Relaxed surfaces of RaSnO3 (P63/mmc)

Miller indices refer to the conventional cell with roughly a = 6.0 Å, c = 9.8 Å. A slab's termination, or an adsorbate's site, needn't be the most stable one. Unless it was free, the lattice is the bulk crystal's, which may come from another functional.

A (0001) slab with Sn beyond the crystal's formula (O15Ra5Sn6), relaxed in r2SCAN+rVV10:
26
Lattice="5.9755 0 0 -2.9877 5.1749 0 0 0 28.1411" pbc="T T F"
Sn 0 3.45 7.901
O -1.444 2.617 9.138
O 1.444 2.617 9.138
O 0 5.117 9.138
Ra 0 0 9.566
Sn 2.988 1.725 10.084
O 1.631 0.942 11.573
O 4.344 0.942 11.573
O 2.988 3.291 11.573
Ra 0 3.45 11.582
Sn 2.988 1.725 12.948
Ra 0 0 14.071
O 2.988 0 14.071
O -1.494 2.587 14.071
O 1.494 2.587 14.071
Sn 0 3.45 15.193
Ra 2.988 1.725 16.559
O 0 1.884 16.568
O -1.356 4.233 16.568
O 1.356 4.233 16.568
Sn 0 3.45 18.057
Ra 0 0 18.575
O 2.988 0.058 19.003
O 1.544 2.558 19.003
O 4.431 2.558 19.003
Sn 2.988 1.725 20.24

A (0001) slab with Ra4O6 beyond the crystal's formula (O36Ra14Sn10), relaxed in r2SCAN+rVV10:
60
Lattice="5.9755 0 0 0 10.3498 0 0 0 30.9244" pbc="T T F"
Ra 2.988 8.256 8.103
Ra 0 3.782 8.165
O 1.456 5.989 8.214
O 4.52 5.989 8.214
O 0 8.728 8.303
Sn 0 6.955 9.277
O 1.389 2.72 10.304
O 4.586 2.72 10.304
O 2.988 10.154 10.326
O 1.494 7.68 10.543
O 4.481 7.68 10.543
Ra 0 0.036 10.639
O 0 5.279 10.555
Ra 2.988 5.147 10.714
Sn 0 3.488 11.546
Sn 2.988 8.612 11.577
Ra 2.988 1.712 12.683
O 0 1.886 12.938
O 1.363 4.229 12.984
O 4.612 4.229 12.984
Ra 0 6.915 12.954
O 2.988 7.065 13.017
O 1.629 9.423 12.991
O 4.346 9.423 12.991
Sn 0 3.436 14.361
Sn 2.988 8.638 14.4
O 1.49 2.575 15.445
O 4.485 2.575 15.445
Ra 0 0 15.462
O 2.988 0 15.462
O 0 5.175 15.462
Ra 2.988 5.175 15.462
O 1.49 7.775 15.48
O 4.485 7.775 15.48
Sn 2.988 1.711 16.525
Sn 0 6.914 16.563
O 1.629 0.927 17.933
O 4.346 0.927 17.933
O 2.988 3.285 17.907
O 1.363 6.121 17.94
O 4.612 6.121 17.94
Ra 0 3.435 17.97
O 0 8.464 17.986
Ra 2.988 8.638 18.241
Sn 2.988 1.737 19.348
Sn 0 6.862 19.379
Ra 2.988 5.203 20.211
Ra 0 10.314 20.285
O 1.494 2.67 20.381
O 4.481 2.67 20.381
O 0 5.071 20.37
O 2.988 0.196 20.599
O 1.389 7.63 20.621
O 4.586 7.63 20.621
Sn 0 3.395 21.648
O 0 1.622 22.621
O 1.456 4.36 22.711
O 4.52 4.36 22.711
Ra 2.988 2.094 22.821
Ra 0 6.568 22.759

A (0001) slab with Ra4O6 beyond the crystal's formula (O36Ra14Sn10, net moment 4 μB), relaxed in r2SCAN+rVV10:
60
Lattice="5.9755 0 0 0 10.3498 0 0 0 30.9244" pbc="T T F"
Ra 0 3.896 8.053
O 1.437 6.085 8.163
O 4.539 6.085 8.163
Ra 2.988 8.39 8.152
O 0 8.795 8.34
Sn 0 7.009 9.306
O 1.236 2.674 10.176
O 4.739 2.674 10.176
O 2.988 10.211 10.382
O 0 5.285 10.512
O 1.508 7.683 10.563
O 4.467 7.683 10.563
Ra 0 0.043 10.683
Ra 2.988 5.238 10.769
Sn 0 3.544 11.545
Sn 2.988 8.653 11.598
Ra 2.988 1.678 12.773
O 0 1.916 12.896
O 1.377 4.242 12.951
O 4.598 4.242 12.951
Ra 0 6.948 12.97
O 2.988 7.068 13.026
O 1.62 9.429 13.025
O 4.355 9.429 13.025
Sn 0 3.446 14.338
Sn 2.988 8.63 14.406
O 1.497 2.576 15.406
O 4.478 2.576 15.406
Ra 0 0 15.462
O 2.988 0 15.462
O 0 5.175 15.462
Ra 2.988 5.175 15.462
O 1.497 7.774 15.519
O 4.478 7.774 15.519
Sn 2.988 1.72 16.519
Sn 0 6.904 16.587
O 1.62 0.921 17.899
O 4.355 0.921 17.899
O 2.988 3.282 17.899
Ra 0 3.402 17.955
O 1.377 6.107 17.973
O 4.598 6.107 17.973
O 0 8.434 18.028
Ra 2.988 8.672 18.151
Sn 2.988 1.696 19.326
Sn 0 6.806 19.379
Ra 2.988 5.111 20.156
Ra 0 10.306 20.242
O 1.508 2.667 20.361
O 4.467 2.667 20.361
O 0 5.064 20.413
O 2.988 0.139 20.542
O 1.236 7.676 20.748
O 4.739 7.676 20.748
Sn 0 3.34 21.618
O 0 1.555 22.584
Ra 2.988 1.96 22.772
O 1.437 4.265 22.761
O 4.539 4.265 22.761
Ra 0 6.454 22.872

A (0001) slab with Ra2 beyond the crystal's formula (O24Ra10Sn8), relaxed in r2SCAN+rVV10:
42
Lattice="5.9755 0 0 0 10.3498 0 0 0 25.9229" pbc="T T F"
Ra 2.988 1.191 7.962
Ra 0 7.355 8.001
O 1.507 9.506 8.246
O 4.469 9.506 8.246
O 2.988 6.733 8.364
Sn 0 3.524 9.235
Sn 2.988 8.526 9.226
O 1.521 2.536 10.207
O 4.454 2.536 10.207
O 0 5.188 10.449
O 2.988 10.33 10.494
O 1.486 7.813 10.598
O 4.49 7.813 10.598
Ra 0 10.286 10.64
Ra 2.988 5.305 10.737
Sn 2.988 1.735 11.459
Sn 0 6.926 11.633
O 2.988 3.311 12.802
O 1.625 0.972 12.907
O 4.35 0.972 12.907
Ra 2.988 8.668 12.93
Ra 0 3.494 12.993
O 1.363 6.147 13.016
O 4.613 6.147 13.016
O 0 8.486 13.121
Sn 2.988 1.752 14.29
Sn 0 6.91 14.464
Ra 0 0.13 15.186
O 1.502 2.638 15.325
O 4.473 2.638 15.325
Ra 2.988 5.111 15.283
O 0 5.156 15.429
O 2.988 0.013 15.474
O 1.467 7.711 15.716
O 4.509 7.711 15.716
Sn 0 3.352 16.697
Sn 2.988 8.698 16.688
O 0 1.558 17.559
O 1.481 4.331 17.677
O 4.494 4.331 17.677
Ra 2.988 2.18 17.922
Ra 0 6.366 17.961

A (0001) slab with Ra6O8 beyond the crystal's formula (O32Ra14Sn8), relaxed in r2SCAN+rVV10:
54
Lattice="5.9755 0 0 0 10.3498 0 0 0 30.9244" pbc="T T F"
O 3.576 2.012 8.289
Ra 5.772 0.291 8.763
Ra 3.088 4.695 8.807
O 1.413 4.23 10.548
O 2.967 6.848 10.46
O 1.497 9.366 10.502
O 4.451 9.363 10.511
Ra 0.022 6.848 10.63
Ra 2.941 1.594 10.685
O 0.024 1.661 10.735
O 4.5 4.291 10.725
Sn 2.981 8.524 11.629
Sn 0.004 3.394 11.748
O 1.5 7.684 12.908
O 4.491 7.677 12.892
O 2.989 10.248 12.933
O 4.51 2.521 13.012
O 1.507 2.551 12.989
O 0.051 5.108 12.977
Ra 3.002 5.095 13.099
Ra 5.974 10.279 13.079
Sn 2.997 1.641 14.061
Sn 0.007 6.839 14.053
O 4.615 6.072 15.449
O 1.637 0.844 15.451
O 4.338 0.844 15.473
O 2.988 3.207 15.462
Ra 0 3.38 15.462
O 1.36 6.072 15.476
O 0 8.404 15.462
Ra 2.988 8.549 15.462
Sn 2.979 1.641 16.864
Sn 5.969 6.839 16.871
Ra 2.974 5.095 17.825
Ra 0.002 10.279 17.845
O 1.466 2.521 17.912
O 4.468 2.551 17.935
O 5.925 5.108 17.947
O 1.484 7.677 18.033
O 4.476 7.684 18.016
O 2.986 10.248 17.992
Sn 5.972 3.394 19.176
Sn 2.995 8.524 19.295
Ra 3.035 1.594 20.24
O 5.952 1.661 20.189
O 1.475 4.291 20.2
Ra 5.954 6.848 20.294
O 4.562 4.23 20.377
O 1.524 9.363 20.413
O 4.479 9.366 20.422
O 3.009 6.848 20.465
Ra 2.888 4.695 22.118
Ra 0.203 0.291 22.161
O 2.4 2.012 22.635

A (0001) slab with Ra6O8 beyond the crystal's formula (O32Ra14Sn8, net moment 4 μB), relaxed in r2SCAN+rVV10:
54
Lattice="5.9755 0 0 0 10.3498 0 0 0 30.9244" pbc="T T F"
O 3.338 1.907 8.185
Ra 5.798 0.151 8.854
Ra 2.998 4.803 8.861
O 2.881 6.986 10.357
O 1.585 9.249 10.375
O 1.456 4.283 10.621
O 4.505 4.299 10.647
Ra 2.959 1.645 10.704
O 0.082 1.673 10.672
Ra 0.011 6.834 10.667
O 4.525 9.398 10.659
Sn 5.974 3.4 11.704
Sn 3.017 8.56 11.687
O 4.44 7.63 12.927
O 1.474 7.692 12.879
O 2.901 10.268 12.922
O 1.476 2.532 12.99
O 4.469 2.506 12.952
O 0 5.098 12.981
Ra 2.981 5.069 13.134
Ra 5.945 10.301 13.118
Sn 2.972 1.651 14.066
Sn 0 6.827 14.059
O 4.339 0.85 15.436
O 1.636 0.85 15.488
O 2.988 3.219 15.462
Ra 0 3.382 15.462
O 1.364 6.064 15.453
O 4.612 6.064 15.472
O 0 8.4 15.462
Ra 2.988 8.54 15.462
Sn 3.004 1.651 16.858
Sn 0 6.827 16.865
Ra 2.995 5.069 17.791
Ra 0.031 10.301 17.806
O 4.499 2.532 17.934
O 0 5.098 17.943
O 1.507 2.506 17.973
O 1.536 7.63 17.998
O 4.501 7.692 18.045
O 3.075 10.268 18.002
Sn 0.002 3.4 19.22
Sn 2.959 8.56 19.237
Ra 3.016 1.645 20.22
O 5.894 1.673 20.253
O 1.47 4.299 20.278
O 4.519 4.283 20.304
Ra 5.964 6.834 20.257
O 1.451 9.398 20.265
O 4.39 9.249 20.549
O 3.095 6.986 20.567
Ra 0.178 0.151 22.071
Ra 2.978 4.803 22.063
O 2.637 1.907 22.739

A (0001) slab with Ra2O4 beyond the crystal's formula (O28Ra10Sn8), relaxed in r2SCAN+rVV10:
46
Lattice="5.9755 0 0 0 10.3498 0 0 0 25.9229" pbc="T T F"
O 0.05 4.526 7.675
Ra 3.024 1.304 7.83
Ra 0.041 7.102 7.917
O 0.007 1.85 8.083
O 1.578 9.366 8.145
O 4.47 9.364 8.141
O 3.02 6.712 8.393
Sn 0.036 3.447 9.303
Sn 3.024 8.514 9.276
O 1.619 2.716 10.314
O 3.03 0.063 10.366
O 4.452 2.725 10.352
Ra 0.036 10.337 10.441
O 0.04 5.2 10.48
O 1.532 7.842 10.596
O 4.516 7.838 10.593
Ra 3.024 5.263 10.82
Sn 3.025 1.758 11.473
Sn 0.035 6.934 11.619
O 1.663 0.978 12.879
O 4.382 0.978 12.884
O 3.017 3.312 12.874
Ra 3.021 8.685 12.946
Ra 0.034 3.51 12.977
O 1.394 6.153 13.039
O 4.65 6.153 13.044
O 0.029 8.487 13.049
Sn 3.023 1.759 14.304
Sn 0.037 6.933 14.45
Ra 0.037 0.088 15.102
O 1.528 2.663 15.33
O 4.519 2.667 15.327
O 3.028 0.025 15.443
Ra 3.024 5.162 15.482
O 0.042 5.238 15.557
O 1.464 7.9 15.571
O 4.606 7.891 15.609
Sn 0.037 3.339 16.647
Sn 3.024 8.622 16.62
O 0.033 1.537 17.53
O 1.482 4.189 17.782
O 4.566 4.191 17.778
O 2.995 7.025 17.84
Ra 3.028 1.927 18.006
Ra 0.036 6.479 18.093
O 3.038 9.701 18.248

A (0001) slab with Ra2O4 beyond the crystal's formula (O28Ra10Sn8, net moment 4 μB), relaxed in r2SCAN+rVV10:
46
Lattice="5.9755 0 0 0 10.3498 0 0 0 25.9229" pbc="T T F"
O 0.048 4.401 7.628
Ra 3.018 1.331 7.829
Ra 0.037 7.05 7.919
O 0.026 1.871 8.058
O 1.609 9.378 8.108
O 4.434 9.377 8.103
O 3.024 6.69 8.418
Sn 0.037 3.451 9.326
Sn 3.023 8.514 9.267
O 1.61 2.718 10.334
O 3.026 0.068 10.378
O 4.454 2.72 10.355
O 0.037 5.226 10.441
Ra 0.036 10.339 10.45
O 1.527 7.863 10.591
O 4.522 7.863 10.589
Ra 3.024 5.271 10.824
Sn 3.025 1.756 11.483
Sn 0.036 6.949 11.611
O 1.663 0.981 12.895
O 4.382 0.98 12.898
O 3.022 3.318 12.874
Ra 3.023 8.695 12.933
Ra 0.035 3.52 12.99
O 1.395 6.155 13.025
O 4.651 6.156 13.028
O 0.034 8.493 13.049
Sn 3.023 1.774 14.312
Sn 0.037 6.931 14.44
Ra 0.036 0.097 15.099
O 1.535 2.688 15.334
O 4.514 2.688 15.332
O 3.024 0.051 15.482
O 0.038 5.243 15.545
Ra 3.024 5.164 15.473
O 1.466 7.895 15.568
O 4.598 7.893 15.589
Sn 3.025 8.626 16.597
Sn 0.036 3.34 16.656
O 0.037 1.515 17.504
O 1.446 4.202 17.82
O 4.597 4.204 17.815
O 3.014 7.046 17.865
Ra 3.025 1.875 18.004
Ra 0.031 6.506 18.094
O 3.036 9.576 18.295

A (0001) slab with Ra2O4 beyond the crystal's formula (O34Ra12Sn10), relaxed in r2SCAN+rVV10:
56
Lattice="5.9755 0 0 0 10.3498 0 0 0 30.9244" pbc="T T F"
Ra 0.025 6.912 8.072
O 3.334 7.114 8.138
O 1.254 9.213 8.396
Sn 2.886 8.596 9.369
O 5.907 5.464 10.308
O 4.719 8.091 10.328
O 3.132 10.295 10.427
Ra 0.08 0.275 10.469
O 1.608 2.649 10.52
O 4.552 2.605 10.542
Ra 3.05 5.072 10.69
O 1.771 7.646 10.724
Sn 3.061 1.707 11.491
Sn 0.03 7.005 11.554
Ra 0.044 3.495 12.759
O 1.685 0.931 12.92
O 4.599 6.191 12.942
O 4.367 0.934 12.985
O 3.03 3.313 13.01
O 1.323 6.084 13.007
O 0.034 8.493 13.01
Ra 3.035 8.663 12.982
Sn 2.998 1.735 14.346
Sn 0.001 6.901 14.389
O 1.477 2.573 15.434
O 1.508 7.772 15.447
Ra 0 0 15.462
O 2.988 0 15.462
O 4.467 2.577 15.478
O 0 5.175 15.462
Ra 2.988 5.175 15.462
O 4.498 7.777 15.491
Sn 5.975 3.449 16.535
Sn 2.977 8.615 16.578
Ra 2.941 1.687 17.943
O 5.942 1.857 17.915
O 4.652 4.266 17.918
O 2.945 7.037 17.914
O 1.609 9.416 17.94
O 1.376 4.159 17.982
O 4.291 9.419 18.004
Ra 5.932 6.855 18.165
Sn 5.945 3.345 19.371
Sn 2.914 8.643 19.434
O 4.204 2.704 20.2
Ra 2.926 5.278 20.234
O 1.423 7.745 20.383
O 4.368 7.7 20.404
O 2.844 0.055 20.498
Ra 5.896 10.075 20.456
O 1.256 2.259 20.597
O 0.068 4.885 20.616
Sn 3.09 1.754 21.555
O 4.721 1.137 22.528
O 2.641 3.235 22.786
Ra 5.951 3.438 22.852

A (0001) slab with Ra2O4 beyond the crystal's formula (O34Ra12Sn10, net moment 1.8 μB), relaxed in r2SCAN+rVV10:
56
Lattice="5.9755 0 0 0 10.3498 0 0 0 30.9244" pbc="T T F"
O 1.649 8.985 8.024
Ra 0.135 6.738 8.098
O 3.149 6.965 8.159
Sn 3.008 8.532 9.422
O 4.841 8.07 10.184
O 5.967 5.412 10.335
O 3.083 10.25 10.448
O 1.61 2.618 10.538
O 4.569 2.559 10.559
Ra 0.096 0.209 10.7
O 1.759 7.678 10.697
Ra 3.041 5.02 10.752
Sn 3.066 1.676 11.497
Sn 0.049 6.966 11.55
Ra 0.05 3.502 12.769
O 1.683 0.918 12.943
O 4.596 6.188 12.922
O 4.376 0.906 12.983
O 3.038 3.3 13.013
O 1.338 6.092 13.018
O 0.015 8.489 12.968
Ra 3.013 8.64 13.022
Sn 3.007 1.731 14.344
Sn 5.97 6.901 14.378
O 1.49 2.575 15.449
O 1.493 7.792 15.44
Ra 0 0 15.462
O 2.988 0 15.462
O 4.482 2.558 15.485
O 0 5.175 15.462
Ra 2.988 5.175 15.462
O 4.485 7.775 15.475
Sn 0.005 3.449 16.547
Sn 2.969 8.619 16.58
Ra 2.962 1.71 17.902
O 4.637 4.257 17.906
O 2.937 7.049 17.911
O 1.6 9.444 17.941
O 5.96 1.861 17.957
O 1.38 4.162 18.003
O 4.293 9.432 17.982
Ra 5.925 6.847 18.155
Sn 5.926 3.384 19.374
Sn 2.91 8.673 19.427
O 4.216 2.672 20.227
Ra 2.934 5.33 20.172
Ra 5.879 10.141 20.224
O 4.366 7.731 20.387
O 1.407 7.791 20.366
O 2.892 0.1 20.476
O 0.008 4.938 20.59
O 1.134 2.28 20.74
Sn 2.968 1.817 21.503
O 2.826 3.385 22.765
Ra 5.841 3.612 22.826
O 4.326 1.365 22.9

A (0001) slab with Ra2O4 beyond the crystal's formula (O34Ra12Sn10, net moment 4 μB), relaxed in r2SCAN+rVV10:
56
Lattice="5.9755 0 0 0 10.3498 0 0 0 30.9244" pbc="T T F"
O 1.659 8.955 8.031
Ra 0.155 6.685 8.122
O 3.13 6.92 8.191
Sn 3.015 8.507 9.43
O 4.847 8.034 10.186
O 1.722 2.59 10.398
O 4.474 2.569 10.449
O 0.014 5.371 10.368
O 3.108 10.213 10.477
Ra 0.098 0.135 10.728
O 1.746 7.689 10.71
Ra 3.051 5.038 10.779
Sn 3.075 1.64 11.52
Sn 0.057 6.935 11.569
Ra 0.049 3.499 12.784
O 1.673 0.917 12.924
O 4.597 6.172 12.939
O 4.397 0.907 12.98
O 3.036 3.279 12.984
O 1.347 6.08 13.037
O 0.013 8.48 12.968
Ra 3.015 8.621 13.036
Sn 3.007 1.731 14.336
Sn 5.972 6.9 14.381
O 1.485 2.578 15.431
Ra 0 0 15.462
O 2.988 0 15.462
O 4.486 2.562 15.468
O 0 5.175 15.462
Ra 2.988 5.175 15.462
O 1.489 7.788 15.457
O 4.491 7.772 15.494
Sn 0.003 3.449 16.543
Sn 2.968 8.619 16.589
Ra 2.961 1.729 17.888
O 4.628 4.269 17.888
O 2.94 7.071 17.94
O 1.578 9.443 17.945
O 5.962 1.87 17.956
O 1.378 4.178 17.985
O 4.302 9.433 18
Ra 5.926 6.851 18.141
Sn 5.918 3.415 19.356
Sn 2.9 8.71 19.405
Ra 2.924 5.312 20.145
O 4.23 2.661 20.214
Ra 5.878 10.215 20.196
O 2.867 0.137 20.447
O 1.502 7.781 20.476
O 4.254 7.76 20.527
O 5.961 4.979 20.556
O 1.128 2.316 20.738
Sn 2.96 1.843 21.494
O 2.846 3.43 22.734
Ra 5.821 3.665 22.802
O 4.316 1.395 22.893
